Relaxed structures from a DFT study of interstitial H near the interface of SiO2 on the polar faces of GaN

They can include metastable forms and reference structures, such as a clean host or a free molecule. Learned potentials proposed many of the starting structures, and made any amorphous part.

A periodic cell (Ga79H7N75O73Si33, charge +1), relaxed in r2SCAN:
267
Lattice="11.4786 0 0 -0.4415 11.4701 0 0.483 -0.349 25.1699" pbc="T T T"
N 2.3 8.857 0.405
N 8.446 7.224 0.487
N 5.412 8.044 0.646
N 4.601 11.123 0.608
N 9.374 4.192 0.674
N 6.245 4.888 0.717
N 3.218 5.743 0.691
N 0.109 6.491 0.683
N 1.883 0.467 0.819
N 1.004 3.476 0.826
N 10.708 9.572 0.808
N 7.72 10.366 0.831
N 10.306 1.191 0.883
N 7.194 1.931 0.885
N 4.107 2.73 0.949
Ga 10.252 7.744 1.247
Ga 4.057 9.355 1.23
Ga 11.115 4.747 1.346
Ga 8.011 5.439 1.255
Ga 1.868 7.062 1.253
Ga 7.205 8.562 1.332
Ga 1.021 10.102 1.317
Ga 6.772 0.129 1.418
Ga 3.701 0.901 1.357
Ga 8.977 2.443 1.428
Ga 2.755 4.001 1.427
Ga 4.991 6.198 1.361
Ga 0.554 1.713 1.486
Ga 5.876 3.196 1.518
Ga 9.456 10.899 1.495
N 8.052 5.503 3.236
N 1.89 7.053 3.227
N 10.243 7.782 3.226
N 4.084 9.324 3.203
N 6.747 0.127 3.35
N 3.672 0.895 3.319
N 11.14 4.73 3.298
N 4.98 6.267 3.289
N 7.182 8.544 3.268
N 1.017 10.077 3.265
N 0.577 1.683 3.4
N 8.947 2.444 3.373
N 5.862 3.199 3.424
N 2.76 3.985 3.352
N 9.412 10.851 3.408
Ga 3.208 5.777 3.94
Ga 0.112 6.527 3.898
Ga 8.501 7.264 3.933
Ga 5.407 8.055 3.923
Ga 2.338 8.819 3.927
Ga 10.736 9.545 3.945
Ga 1.902 0.384 3.965
Ga 10.283 1.178 4.023
Ga 7.188 1.914 4.013
Ga 4.077 2.688 4
Ga 0.991 3.481 3.989
Ga 9.37 4.247 3.956
Ga 6.31 5.005 3.974
Ga 7.634 10.32 3.98
Ga 4.535 11.087 3.965
N 1.888 0.382 5.91
N 7.168 1.918 5.939
N 4.07 2.695 5.941
N 0.99 3.464 5.915
N 9.364 4.247 5.901
N 6.297 5.006 5.915
N 3.223 5.766 5.88
N 0.121 6.523 5.863
N 8.498 7.278 5.888
N 5.418 8.052 5.884
N 2.344 8.83 5.88
N 10.742 9.558 5.89
N 7.63 10.324 5.923
N 4.538 11.091 5.916
N 10.28 1.165 5.962
Ga 8.934 2.455 6.538
Ga 11.141 4.733 6.528
Ga 1.899 7.039 6.501
Ga 10.265 7.791 6.534
Ga 9.411 10.82 6.547
Ga 6.749 0.131 6.57
Ga 3.643 0.895 6.556
Ga 0.588 1.675 6.566
Ga 5.851 3.22 6.555
Ga 2.742 3.996 6.553
Ga 8.047 5.51 6.589
Ga 4.977 6.273 6.57
Ga 7.182 8.546 6.57
Ga 4.105 9.311 6.572
Ga 1.009 10.081 6.574
N 1.923 7.042 8.425
N 6.758 0.135 8.52
N 3.636 0.898 8.502
N 0.601 1.665 8.518
N 8.915 2.451 8.461
N 5.837 3.226 8.497
N 2.711 4.008 8.489
N 11.134 4.712 8.468
N 8.026 5.504 8.548
N 4.982 6.27 8.528
N 10.257 7.794 8.482
N 7.191 8.552 8.529
N 4.121 9.311 8.539
N 1.01 10.088 8.546
N 9.429 10.807 8.491
Ga 10.262 1.17 9.018
Ga 0.153 6.517 9
Ga 7.158 1.945 9.132
Ga 4.043 2.726 9.063
Ga 9.367 4.217 9.131
Ga 2.329 8.791 9.143
Ga 4.538 11.128 9.127
Ga 1.901 0.393 9.23
Ga 0.969 3.457 9.187
Ga 6.257 4.982 9.239
Ga 3.208 5.769 9.176
Ga 8.506 7.279 9.197
Ga 5.453 8.024 9.207
Ga 10.741 9.538 9.207
Ga 7.668 10.337 9.167
N 10.226 1.181 10.892
N 3.979 2.756 10.944
N 0.218 6.518 10.864
N 7.118 1.953 11.077
N 9.349 4.202 11.069
N 3.219 5.762 11.097
N 2.368 8.795 11.09
N 7.734 10.363 11.111
N 4.528 11.148 11.106
N 0.893 3.427 11.208
N 8.504 7.264 11.17
N 5.478 8.048 11.223
N 10.783 9.482 11.242
N 1.921 0.402 11.283
N 6.207 4.953 11.25
Ga 4.122 9.338 11.485
Ga 11.099 4.84 11.606
Ga 6.794 0.156 11.698
Ga 3.741 1.045 11.74
Ga 0.426 1.569 11.709
Ga 8.914 2.412 11.668
Ga 5.712 3.116 11.723
Ga 10.342 7.59 11.671
Ga 9.531 10.903 11.679
Ga 2.712 3.997 11.792
Ga 8.009 5.446 11.77
Ga 1.888 6.995 11.786
Ga 7.267 8.612 11.881
Ga 1.086 10.029 11.915
Ga 4.904 6.265 11.959
O 10.62 6.043 13.056
O 10.954 0.325 13.185
O 4.875 2.036 13.201
H 2.73 3.937 13.317
H 1.677 6.923 13.294
O 6.642 -0.175 13.437
O 8.925 1.981 13.43
O 8.168 5.311 13.561
O 7.414 8.927 13.674
O 1.445 9.753 13.661
O 4.783 6.39 13.784
Si 9.593 5.577 14.243
Si 9.815 0.922 14.253
Si 7.075 10.344 14.394
O 8.495 11.111 14.749
Si 4.95 2.415 14.805
O 6.043 3.635 14.869
O 3.131 8.069 14.934
Si 2.369 9.494 14.939
O 3.542 10.632 14.927
O 10.124 4.241 14.956
Si 3.917 6.668 15.12
O 3.498 2.892 15.331
O 2.815 5.471 15.32
O 9.618 6.82 15.283
O 10.568 1.673 15.471
O 5.43 1.186 15.73
O 0.968 3.495 15.671
O 6.097 10.219 15.697
Si 10.88 3.201 15.929
Si 2.482 4.007 15.921
Si 4.735 11.064 15.944
O 7.358 5.837 16.038
Si 6.763 4.309 16.16
O 1.523 9.607 16.303
Si 8.508 6.942 16.438
O 4.775 6.779 16.535
O 8.171 8.521 16.65
O 7.89 3.288 16.698
O 10.476 9.888 16.85
O 5.609 4.433 17.301
O 10.339 3.352 17.469
O 2.607 4.09 17.511
Si 0.469 9.602 17.495
Si 8.995 9.655 17.477
O 4.224 10.778 17.456
O 8.07 10.97 17.673
Si 5.252 5.925 17.85
O 9.098 6.481 17.875
Si 8.808 3.203 18.04
O 0.505 8.166 18.275
O 0.88 10.784 18.55
O 6.577 6.423 18.696
O 8.557 1.819 18.822
Si 2.723 4.858 18.905
O 4.038 5.812 18.911
Si 4.847 -0.167 18.969
Si 7.976 0.324 18.977
O 9.357 9.206 19.004
O 6.381 0.294 19.139
O 8.343 4.361 19.088
Si 8.114 5.967 19.059
O 3.934 1.155 19.204
O 1.429 5.793 19.188
Si 0.958 7.292 19.561
O 2.871 3.655 19.96
O 3.992 10.068 19.984
Si 1.153 -0.141 20.07
Si 3.104 2.091 20.245
O 2.242 8.034 20.226
O 1.629 1.388 20.301
O 8.102 11.081 20.329
Si 9.392 10.115 20.351
O 8.573 6.616 20.465
O 10.655 11.113 20.501
O 11.206 7.156 20.631
Si 2.825 9.382 20.876
O 1.634 10.442 21.069
Si 9.745 7.381 21.277
O 9.429 8.961 21.473
O 3.996 2.151 21.594
O 5.297 -0.031 22.381
O 3.283 8.917 22.426
Si 4.814 1.457 22.771
O 9.664 6.803 22.825
H 4.671 8.916 22.774
O 5.564 8.946 23.31
O 6.055 2.19 23.531
O 4.914 4.434 23.5
O 11.046 4.591 23.501
O 2.321 5.042 23.531
O 1.136 7.643 23.453
O 9.764 2.214 23.603
O 8.354 4.404 23.603
O 6.968 6.547 23.605
O 1.096 1.17 23.697
O 7.796 -0.27 23.756
O 4.292 6.886 23.756
O 8.159 8.635 23.814
Si 2.274 8.701 23.776
O 1.682 10.21 23.819
O 9.911 10.612 23.809
O 3.669 1.085 23.922
Ga 6.605 3.961 23.942
Ga 0.75 5.892 23.896
Si 8.519 7.058 23.927
Ga 5.612 10.801 23.87
Si 9.785 3.759 24.019
Ga 10.838 0.873 24.083
Si 3.77 5.354 24.07
Si 5.746 7.503 24.09
Si 2.304 0.292 24.233
Si 8.445 10.155 24.238
H 7.657 1.551 25.03
H 1.497 3.075 24.972
H 11.129 9.35 24.963
H 4.654 2.4 25.103

A periodic cell (Ga79H7N75O73Si33, charge -1), relaxed in r2SCAN:
267
Lattice="11.4786 0 0 -0.4415 11.4701 0 0.483 -0.349 25.1699" pbc="T T T"
H 4.167 2.704 -0.001
N 8.481 7.191 0.506
N 9.385 4.16 0.734
N 5.435 8 0.723
N 4.599 11.08 0.666
N 6.254 4.864 0.776
N 3.226 5.702 0.782
N 0.136 6.44 0.799
N 1.895 0.418 0.866
N 10.323 1.167 0.94
N 7.204 1.906 0.927
N 1.019 3.435 0.893
N 10.73 9.546 0.874
N 7.729 10.339 0.872
N 4.12 2.684 1.016
N 2.366 8.775 0.971
Ga 8.021 5.426 1.279
Ga 10.283 7.715 1.286
Ga 7.212 8.525 1.345
Ga 4.087 9.309 1.347
Ga 6.758 0.092 1.418
Ga 3.72 0.838 1.4
Ga 11.129 4.707 1.413
Ga 5 6.196 1.404
Ga 1.899 7.04 1.394
Ga 1.078 10.023 1.375
Ga 0.585 1.661 1.528
Ga 8.983 2.41 1.466
Ga 2.777 3.969 1.481
Ga 9.469 10.86 1.522
Ga 5.887 3.169 1.555
N 8.07 5.479 3.282
N 10.267 7.754 3.289
N 7.212 8.513 3.309
N 6.766 0.108 3.385
N 3.686 0.861 3.384
N 8.961 2.417 3.421
N 2.78 3.945 3.418
N 11.149 4.692 3.37
N 4.998 6.237 3.357
N 1.898 6.972 3.394
N 4.159 9.306 3.362
N 1.005 10.075 3.379
N 0.593 1.658 3.454
N 5.879 3.171 3.473
N 9.421 10.826 3.451
Ga 2.361 8.793 3.915
Ga 1.915 0.354 4.017
Ga 10.299 1.148 4.048
Ga 7.203 1.881 4.038
Ga 4.094 2.65 4.033
Ga 1.009 3.45 4.031
Ga 9.379 4.219 3.991
Ga 6.327 4.98 4.003
Ga 3.233 5.735 4.009
Ga 0.123 6.491 3.964
Ga 8.524 7.242 3.963
Ga 5.444 8.023 3.983
Ga 10.75 9.524 3.991
Ga 7.644 10.295 3.996
Ga 4.565 11.065 4.023
N 9.379 4.224 5.948
N 0.126 6.497 5.94
N 8.515 7.255 5.935
N 2.362 8.81 5.927
N 1.905 0.37 5.976
N 10.296 1.145 6.002
N 7.187 1.896 5.98
N 4.09 2.673 5.991
N 1.006 3.442 5.968
N 6.319 4.98 5.959
N 3.251 5.733 5.956
N 5.448 8.02 5.957
N 10.748 9.536 5.951
N 7.645 10.303 5.961
N 4.561 11.081 5.988
Ga 1.92 7.022 6.519
Ga 6.771 0.11 6.602
Ga 3.662 0.877 6.593
Ga 0.602 1.655 6.598
Ga 8.95 2.433 6.563
Ga 5.87 3.197 6.578
Ga 2.761 3.971 6.589
Ga 11.155 4.709 6.565
Ga 8.065 5.49 6.616
Ga 5.002 6.246 6.611
Ga 10.276 7.771 6.572
Ga 7.204 8.527 6.603
Ga 4.12 9.288 6.589
Ga 1.03 10.056 6.591
Ga 9.423 10.801 6.573
N 3.654 0.886 8.546
N 8.933 2.438 8.495
N 5.855 3.211 8.531
N 2.725 3.991 8.533
N 11.151 4.694 8.513
N 1.943 7.025 8.458
N 10.271 7.78 8.529
N 9.444 10.798 8.528
N 6.779 0.121 8.563
N 0.613 1.654 8.559
N 8.045 5.491 8.587
N 5.003 6.252 8.577
N 7.213 8.54 8.572
N 4.141 9.296 8.578
N 1.026 10.074 8.583
Ga 10.277 1.158 9.043
Ga 0.174 6.504 9.017
Ga 4.06 2.713 9.084
Ga 4.556 11.111 9.142
Ga 1.914 0.38 9.243
Ga 7.177 1.933 9.152
Ga 0.986 3.442 9.216
Ga 9.384 4.204 9.156
Ga 3.224 5.755 9.2
Ga 8.523 7.266 9.224
Ga 5.473 8.011 9.227
Ga 2.348 8.775 9.154
Ga 10.756 9.528 9.223
Ga 7.688 10.324 9.193
Ga 6.278 4.966 9.261
N 10.24 1.175 10.924
N 0.24 6.513 10.884
N 3.994 2.752 10.968
N 7.138 1.948 11.101
N 9.368 4.197 11.099
N 3.237 5.754 11.127
N 2.386 8.783 11.107
N 7.753 10.356 11.142
N 4.543 11.139 11.132
N 0.91 3.421 11.246
N 8.521 7.258 11.201
N 1.935 0.4 11.301
N 6.229 4.944 11.275
N 5.498 8.04 11.254
N 10.797 9.479 11.269
Ga 4.138 9.328 11.496
Ga 11.117 4.838 11.623
Ga 6.808 0.15 11.705
Ga 3.753 1.035 11.741
Ga 0.443 1.566 11.732
Ga 8.93 2.408 11.688
Ga 5.73 3.111 11.735
Ga 10.363 7.59 11.683
Ga 9.549 10.899 11.703
Ga 2.73 3.99 11.817
Ga 8.027 5.441 11.786
Ga 1.905 6.989 11.805
Ga 7.284 8.605 11.902
Ga 1.105 10.025 11.903
Ga 4.926 6.257 11.969
O 10.641 6.064 13.066
O 10.978 0.337 13.217
O 4.903 2.058 13.21
H 2.747 3.936 13.342
H 1.69 6.923 13.314
O 6.664 -0.162 13.448
O 8.95 2.003 13.458
O 8.189 5.318 13.58
O 1.467 9.774 13.649
O 7.432 8.933 13.697
O 4.821 6.364 13.796
Si 9.614 5.604 14.248
Si 9.838 0.94 14.275
Si 7.094 10.356 14.401
Si 4.989 2.459 14.799
O 8.51 11.128 14.757
O 6.077 3.679 14.855
O 10.17 4.271 14.946
O 3.203 8.11 14.876
Si 2.41 9.519 14.907
O 3.564 10.68 14.899
Si 3.95 6.694 15.113
O 3.545 2.933 15.347
O 2.833 5.513 15.342
O 9.628 6.857 15.275
O 10.586 1.701 15.494
O 5.494 1.23 15.703
O 1.009 3.509 15.655
O 6.108 10.237 15.697
Si 10.92 3.234 15.923
Si 2.515 4.038 15.93
Si 4.761 11.117 15.912
O 7.356 5.893 16.016
Si 6.785 4.361 16.147
O 1.549 9.588 16.258
Si 8.51 6.987 16.422
O 4.798 6.83 16.527
O 8.152 8.556 16.642
O 7.929 3.357 16.684
O 10.441 9.915 16.664
O 5.623 4.477 17.281
Si 0.402 9.589 17.364
Si 9.01 9.715 17.405
O 4.232 10.892 17.414
O 10.387 3.434 17.456
O 2.623 4.104 17.52
O 8.104 11.038 17.607
Si 5.265 5.969 17.84
O 9.104 6.507 17.847
Si 8.856 3.27 18.021
O 0.307 8.102 18.042
O 0.76 10.799 18.398
O 6.591 6.46 18.676
O 8.66 1.873 18.782
Si 4.936 -0.087 18.929
Si 8.053 0.39 18.93
Si 2.737 4.9 18.905
O 4.043 5.867 18.885
O 9.443 9.307 18.922
Si 8.126 6.01 19.043
O 6.462 0.411 19.054
O 8.361 4.403 19.076
O 1.43 5.838 19.129
O 4.011 1.214 19.224
Si 0.893 7.351 19.362
O 2.18 8.276 19.69
O 4.209 10.052 19.838
Si 1.196 -0.044 19.899
O 2.945 3.721 19.974
O 1.596 1.521 20.067
Si 3.117 2.134 20.238
Si 9.469 10.161 20.31
O 8.194 11.148 20.268
O 8.591 6.668 20.424
O 11.216 7.225 20.526
O 10.767 11.111 20.498
Si 2.906 9.43 20.565
O 1.918 10.705 20.74
Si 9.767 7.409 21.258
O 9.437 8.992 21.409
O 3.902 2.124 21.645
O 2.985 8.757 22.03
H 0.477 9.295 21.994
O 5.279 -0.016 22.381
Si 4.806 1.455 22.806
O 9.642 6.779 22.768
Si 1.573 8.891 22.866
O 5.671 8.928 23.393
O 6.063 2.217 23.506
O 9.811 2.212 23.639
O 4.887 4.41 23.578
O 11.039 4.608 23.575
O 2.324 4.999 23.617
O 1.024 7.604 23.613
O 1.129 1.084 23.724
O 8.361 4.384 23.659
O 6.97 6.554 23.672
O 7.74 -0.284 23.841
O 4.282 6.867 23.84
O 8.307 8.629 23.829
Ga 5.541 10.65 23.836
O 9.888 10.639 23.836
Si 8.528 7.043 23.93
O 1.877 10.149 23.861
O 3.69 1.094 23.989
Ga 6.591 3.975 23.987
Ga 0.782 5.863 24.021
Ga 10.868 0.865 24.141
Si 9.794 3.75 24.079
Si 5.711 7.544 24.118
Si 3.768 5.367 24.156
Si 2.356 0.231 24.278
Si 8.424 10.156 24.268
H 1.524 3.052 25.038
H 11.172 9.293 25.027
H 7.655 1.518 25.07

A periodic cell (Ga79H7N75O73Si33, charge -1), relaxed in r2SCAN:
267
Lattice="11.4786 0 0 -0.4415 11.4701 0 0.483 -0.349 25.1699" pbc="T T T"
N 2.341 8.838 0.45
N 8.477 7.189 0.512
N 4.61 11.106 0.608
N 3.276 5.724 0.748
N 5.434 8.003 0.693
N 1.902 0.439 0.842
N 1.035 3.454 0.849
N 9.375 4.154 0.752
N 6.283 4.871 0.77
N 10.723 9.568 0.834
N 10.327 1.184 0.917
N 7.211 1.912 0.914
N 7.737 10.351 0.854
N 4.124 2.713 0.973
N 0.145 6.515 0.959
Ga 1.885 7.043 1.241
Ga 4.089 9.335 1.226
Ga 3.727 0.873 1.348
Ga 11.153 4.769 1.282
Ga 8.045 5.431 1.296
Ga 10.287 7.727 1.254
Ga 7.226 8.535 1.323
Ga 1.05 10.061 1.318
Ga 6.77 0.102 1.395
Ga 2.774 3.996 1.447
Ga 5.031 6.197 1.394
Ga 0.585 1.701 1.494
Ga 8.991 2.42 1.469
Ga 5.894 3.178 1.538
Ga 9.475 10.883 1.504
N 4.111 9.319 3.232
N 3.691 0.885 3.336
N 11.157 4.69 3.324
N 8.075 5.496 3.284
N 5.014 6.251 3.335
N 1.952 7.048 3.281
N 10.237 7.801 3.286
N 7.199 8.535 3.285
N 1.036 10.062 3.29
N 6.763 0.117 3.358
N 0.599 1.668 3.422
N 8.959 2.427 3.417
N 2.783 3.972 3.384
N 9.429 10.849 3.43
N 5.881 3.185 3.454
Ga 0.136 6.515 3.809
Ga 5.428 8.049 3.927
Ga 2.365 8.806 3.936
Ga 1.923 0.367 3.963
Ga 10.305 1.168 4.03
Ga 7.201 1.894 4.022
Ga 4.092 2.675 4.005
Ga 1.005 3.474 3.994
Ga 9.403 4.238 3.964
Ga 6.336 4.992 3.993
Ga 3.234 5.77 3.956
Ga 8.519 7.265 3.953
Ga 10.753 9.538 3.958
Ga 7.649 10.31 3.973
Ga 4.555 11.075 3.963
N 1.905 0.379 5.926
N 1.01 3.455 5.938
N 9.378 4.241 5.929
N 6.314 4.997 5.945
N 3.245 5.756 5.912
N 0.136 6.519 5.856
N 8.508 7.274 5.924
N 5.436 8.048 5.909
N 2.362 8.83 5.909
N 10.758 9.561 5.919
N 7.645 10.32 5.937
N 4.556 11.087 5.935
N 10.297 1.161 5.984
N 7.183 1.91 5.963
N 4.089 2.687 5.963
Ga 8.95 2.452 6.541
Ga 11.161 4.739 6.513
Ga 1.906 7.031 6.487
Ga 10.288 7.78 6.521
Ga 6.765 0.123 6.573
Ga 3.661 0.889 6.556
Ga 0.606 1.671 6.566
Ga 5.866 3.212 6.561
Ga 2.76 3.99 6.555
Ga 8.064 5.505 6.598
Ga 4.994 6.269 6.576
Ga 7.197 8.544 6.578
Ga 4.121 9.307 6.576
Ga 1.027 10.078 6.576
Ga 9.424 10.817 6.55
N 1.934 7.042 8.43
N 6.771 0.135 8.537
N 3.65 0.898 8.514
N 0.612 1.666 8.532
N 8.927 2.451 8.476
N 5.85 3.226 8.515
N 2.725 4.008 8.504
N 11.147 4.713 8.475
N 4.996 6.271 8.547
N 10.269 7.794 8.492
N 7.203 8.556 8.55
N 9.438 10.81 8.507
N 8.037 5.505 8.572
N 4.135 9.312 8.559
N 1.023 10.09 8.562
Ga 10.274 1.171 9.019
Ga 0.166 6.518 8.994
Ga 7.17 1.946 9.134
Ga 4.054 2.726 9.065
Ga 9.381 4.219 9.129
Ga 2.34 8.789 9.137
Ga 4.551 11.129 9.128
Ga 1.913 0.395 9.225
Ga 0.982 3.461 9.179
Ga 6.268 4.984 9.245
Ga 3.218 5.772 9.174
Ga 8.52 7.282 9.197
Ga 5.467 8.024 9.211
Ga 10.751 9.539 9.2
Ga 7.679 10.339 9.176
N 10.235 1.187 10.902
N 0.226 6.524 10.866
N 3.987 2.761 10.951
N 7.126 1.959 11.088
N 9.358 4.208 11.076
N 3.226 5.769 11.103
N 2.375 8.8 11.092
N 7.742 10.369 11.129
N 4.536 11.154 11.116
N 0.903 3.435 11.215
N 8.511 7.273 11.184
N 5.487 8.053 11.238
N 10.791 9.49 11.249
N 1.93 0.411 11.287
N 6.212 4.961 11.269
Ga 4.129 9.343 11.479
Ga 11.107 4.847 11.603
Ga 6.8 0.162 11.705
Ga 3.747 1.049 11.739
Ga 0.438 1.581 11.698
Ga 8.922 2.418 11.67
Ga 5.719 3.122 11.726
Ga 10.352 7.601 11.664
Ga 9.541 10.91 11.685
Ga 2.721 4.003 11.793
Ga 8.017 5.452 11.769
Ga 1.894 7.002 11.785
Ga 7.272 8.62 11.895
Ga 1.095 10.038 11.902
Ga 4.906 6.276 11.967
O 10.631 6.051 13.059
O 10.951 0.327 13.201
O 4.875 2.052 13.21
H 2.74 3.953 13.319
H 1.679 6.944 13.294
O 6.645 -0.148 13.45
O 8.931 1.997 13.438
O 8.175 5.315 13.564
O 7.391 8.943 13.694
O 1.456 9.796 13.652
O 4.743 6.434 13.793
Si 9.599 5.595 14.241
Si 9.814 0.933 14.26
Si 7.065 10.365 14.41
Si 4.947 2.447 14.806
O 8.489 11.127 14.761
O 6.028 3.679 14.853
Si 2.366 9.552 14.941
O 3.565 10.662 14.917
O 10.135 4.267 14.964
O 3.079 8.101 14.969
Si 3.876 6.703 15.13
O 3.495 2.92 15.338
O 2.788 5.492 15.334
O 9.608 6.849 15.269
O 10.559 1.691 15.48
O 5.436 1.228 15.739
O 0.965 3.5 15.691
O 6.091 10.256 15.719
Si 10.873 3.217 15.939
Si 2.474 4.025 15.941
O 7.324 5.907 16.007
Si 4.73 11.107 15.964
Si 6.745 4.373 16.136
O 1.517 9.744 16.288
Si 8.492 6.991 16.418
O 4.735 6.82 16.541
O 8.184 8.574 16.634
O 7.884 3.364 16.67
O 10.474 9.962 16.832
O 5.589 4.478 17.276
O 10.321 3.38 17.472
O 2.606 4.099 17.529
Si 0.469 9.681 17.487
Si 9.001 9.716 17.469
O 4.189 10.842 17.465
O 8.063 11.022 17.656
Si 5.218 5.96 17.849
O 9.069 6.51 17.851
Si 8.78 3.252 18.026
O 0.529 8.214 18.188
O 0.859 10.839 18.569
O 6.548 6.468 18.666
O 8.508 1.869 18.792
Si 2.691 4.888 18.921
O 4.018 5.83 18.917
Si 4.821 -0.144 19.003
Si 7.956 0.363 18.965
Si 8.081 6.013 19.041
O 9.364 9.274 18.991
O 6.367 0.31 19.119
O 8.31 4.405 19.072
O 1.401 5.855 19.112
O 3.936 1.196 19.262
Si 0.934 7.36 19.512
O 2.845 3.691 19.985
O 3.974 10.077 19.978
Si 1.161 -0.111 20.109
O 2.206 8.086 20.194
O 1.618 1.427 20.33
Si 3.098 2.128 20.31
O 8.109 11.147 20.311
O 8.517 6.673 20.433
Si 9.382 10.161 20.36
O 11.11 7.308 20.489
O 10.66 11.133 20.533
Si 2.838 9.385 20.933
O 1.657 10.483 21.083
Si 9.694 7.428 21.255
H 0.868 5.499 21.483
O 9.353 9.001 21.467
O 3.977 2.193 21.663
O 5.381 0.031 22.32
O 3.257 8.901 22.425
Si 4.847 1.461 22.805
O 9.655 6.758 22.751
Ga 0.939 5.686 22.987
O 5.736 8.938 23.412
O 5.023 4.509 23.506
O 1.257 7.477 23.55
O 6.055 2.227 23.581
O 9.832 2.246 23.616
O 8.424 4.431 23.65
O 6.996 6.554 23.65
O 1.137 1.111 23.703
O 2.42 4.842 23.666
O 7.803 -0.276 23.799
O 11.134 4.638 23.809
O 4.275 6.893 23.814
Si 2.339 8.612 23.776
O 9.923 10.645 23.824
Ga 5.612 10.682 23.781
O 3.71 0.986 23.932
Si 8.563 7.015 23.935
O 8.354 8.609 23.854
O 1.675 10.12 23.878
Ga 6.668 3.991 23.99
Ga 10.871 0.884 24.117
Si 9.844 3.774 24.107
Si 3.833 5.339 24.13
Si 5.749 7.535 24.093
Si 2.328 0.21 24.248
Si 8.464 10.148 24.252
H 1.558 3.094 24.994
H 11.155 9.335 24.987
H 7.67 1.534 25.058
H 4.693 2.394 25.128
